Relaxed structures: I41/amd BaCu2O2(112) on Fm-3m CaF2(111)

1 cell of BaCu2O2(112) on 4 of CaF2(111), with [11-1] along [1-21]; the film is strained by +3.4% and −4.7% in the plane and +0.7% along its normal. The learned potential PET-MAD placed the film on the substrate, for up to three pairs of terminations. DFT then relaxed up to 6 Å on each side of the interface, with the rest of the substrate held and the rest of the film rigid, and the same atoms of each slab alone.

The interface (12 Ba, 24 Ca, 24 Cu, 48 F and 24 O atoms), relaxed in r2SCAN+rVV10:
132
Lattice="0 6.6465 0 -7.6747 0 0 0 0 51.2" pbc="T T F"
F -7.67 0.002 6.892
F -3.833 0.002 6.892
F -5.752 3.325 6.892
F -1.914 3.325 6.892
Ca -5.754 1.106 7.701
Ca -1.917 1.106 7.701
Ca -7.673 4.429 7.701
Ca -3.835 4.429 7.701
F -7.67 2.216 8.491
F -3.833 2.216 8.491
F -5.752 5.539 8.491
F -1.914 5.539 8.491
F -5.756 1.107 10.034
F -1.918 1.107 10.034
F -3.837 4.431 10.034
F 0 4.431 10.034
Ca -3.841 2.215 10.818
Ca -0.004 2.215 10.818
Ca -5.76 5.538 10.818
Ca -1.922 5.538 10.818
F -5.756 3.322 11.606
F -1.919 3.322 11.606
F -3.837 6.645 11.606
F 0 6.645 11.606
F -3.837 2.216 13.177
F 0 2.216 13.177
F -5.756 5.539 13.177
F -1.919 5.539 13.177
Ca -3.837 0 13.961
Ca 0 0 13.961
Ca -5.756 3.323 13.961
Ca -1.919 3.323 13.961
F -5.756 1.108 14.744
F -1.919 1.108 14.744
F -3.837 4.431 14.744
F 0 4.431 14.744
F -3.837 0 16.311
F 0 0 16.311
F -5.756 3.323 16.311
F -1.919 3.323 16.311
Ca -5.756 1.108 17.094
Ca -1.919 1.108 17.094
Ca -3.837 4.431 17.094
Ca 0 4.431 17.094
F -3.837 2.216 17.877
F 0 2.216 17.877
F -5.756 5.539 17.877
F -1.919 5.539 17.877
F -5.751 1.096 19.439
F -1.907 1.091 19.439
F -7.659 4.438 19.445
F -3.836 4.46 19.447
Ca -3.82 2.239 20.235
Ca 0 2.227 20.186
Ca -5.712 5.534 20.236
Ca -1.94 5.529 20.245
F -3.825 0.102 21.049
F -5.74 3.29 20.991
F -1.918 3.314 20.965
F -7.654 6.603 20.993
F -0.026 2.244 22.49
F -5.555 5.42 22.6
F -2.036 5.464 22.608
F -3.785 2.42 22.753
Ca -7.633 6.612 23.213
Ca -5.841 3.261 23.365
Ca -3.839 0.16 23.458
Ca -1.785 3.291 23.459
F -5.866 1.08 23.909
F -7.606 4.564 24.126
F -1.716 0.999 24.167
F -5.754 3.3 25.617
O -2.039 3.369 25.684
O -3.967 6.373 25.654
Cu -3.132 4.775 25.806
Ba -2.096 1.191 26.876
Ba -0.065 4.452 26.938
Cu -4.693 3.018 27.093
Cu -4.978 6.16 27.122
O -0.071 2.45 28.548
Cu -6.854 0.863 28.613
O -3.785 2.602 28.6
O -1.923 5.769 28.632
O -5.929 5.946 28.646
Cu -2.835 4.178 28.662
Cu -1.003 2.243 30.119
Cu -0.942 5.517 30.148
Ba -3.842 0.502 30.17
Ba -5.765 3.824 30.165
Cu -6.713 0.192 31.722
O -1.882 1.968 31.708
Cu -2.87 3.514 31.729
O -7.635 5.257 31.665
O -5.78 1.766 31.79
O -3.86 5.059 31.756
Cu -4.792 1.488 33.308
Ba -7.673 3.16 33.316
Cu -4.793 4.817 33.31
Ba -1.904 6.474 33.3
O -3.798 1.216 34.824
O -0.023 1.018 34.915
Cu -2.875 2.797 34.881
O -1.942 4.371 34.949
O -5.72 4.574 34.867
Cu -6.708 6.12 34.888
Cu -0.956 0.775 36.469
Ba -5.741 2.433 36.459
Cu -0.954 4.094 36.467
Ba -3.835 5.765 36.475
O -1.882 0.532 38.027
Cu -2.87 2.078 38.047
O -7.635 3.821 37.983
Cu -6.713 5.402 38.04
O -5.78 0.33 38.108
O -3.86 3.623 38.074
Cu -4.766 3.332 39.622
Ba -1.961 5.112 39.638
Cu -4.875 0.044 39.684
Ba -0.006 1.786 39.681
Cu -6.505 4.885 40.733
O -5.742 3.196 41.141
Cu -3.075 1.429 41.174
O -2.123 2.985 41.162
O -0.042 6.292 41.17
O -3.911 6.455 41.233
Cu -0.401 5.058 42.533
Cu -1.238 2.8 42.743
Ba -4.019 4.436 42.815
Ba -6.207 0.945 43.102
O -5.886 5.391 44.112
O -0.254 2.477 44.199
Cu -7.005 4.016 44.287

The strained slab of I41/amd BaCu2O2(112) alone (12 Ba, 24 Cu and 24 O atoms), relaxed in r2SCAN+rVV10:
60
Lattice="0 6.6465 0 -7.6747 0 0 0 0 32" pbc="T T F"
Cu -3.135 4.95 6.623
O -4.046 6.494 6.681
O -2.027 3.568 6.811
Ba -2.292 1.355 7.82
Ba -0.141 4.488 8.111
Cu -5.005 6.13 8.132
Cu -4.137 3.894 8.395
O -0.067 2.432 9.619
Cu -6.87 0.835 9.688
O -3.798 2.636 9.731
O -5.909 5.935 9.698
O -1.867 5.766 9.774
Cu -2.592 4.057 10.192
Ba -3.8 0.494 11.223
Cu -0.973 2.223 11.207
Ba -5.738 3.809 11.256
Cu -0.848 5.606 11.265
Cu -6.65 0.208 12.834
O -1.819 1.985 12.82
Cu -2.807 3.531 12.841
O -7.572 5.274 12.777
O -5.717 1.783 12.902
O -3.797 5.076 12.868
Cu -4.729 1.505 14.42
Ba -7.61 3.177 14.428
Cu -4.73 4.834 14.422
Ba -1.841 6.491 14.412
O -3.735 1.232 15.936
O -7.635 1.035 16.027
Cu -2.812 2.814 15.993
O -5.657 4.59 15.98
Cu -6.645 6.136 16
O -1.879 4.388 16.061
Cu -0.892 0.792 17.582
Ba -5.678 2.45 17.571
Cu -0.891 4.111 17.579
Ba -3.772 5.782 17.587
O -1.819 0.549 19.139
O -7.572 3.838 19.095
O -5.717 0.347 19.22
Cu -2.807 2.095 19.16
O -3.797 3.64 19.186
Cu -6.65 5.419 19.152
Cu -4.703 3.349 20.734
Cu -4.812 0.061 20.796
Ba -7.617 1.803 20.793
Ba -1.898 5.129 20.75
Cu -6.442 4.902 21.845
Cu -3.011 1.446 22.286
O -2.06 3.002 22.274
O -5.678 3.213 22.253
O -7.653 6.309 22.282
O -3.848 6.472 22.345
Cu -0.338 5.075 23.645
Cu -1.174 2.817 23.855
Ba -3.956 4.453 23.927
Ba -6.144 0.962 24.214
O -5.823 5.408 25.224
O -0.191 2.494 25.311
Cu -6.942 4.033 25.399
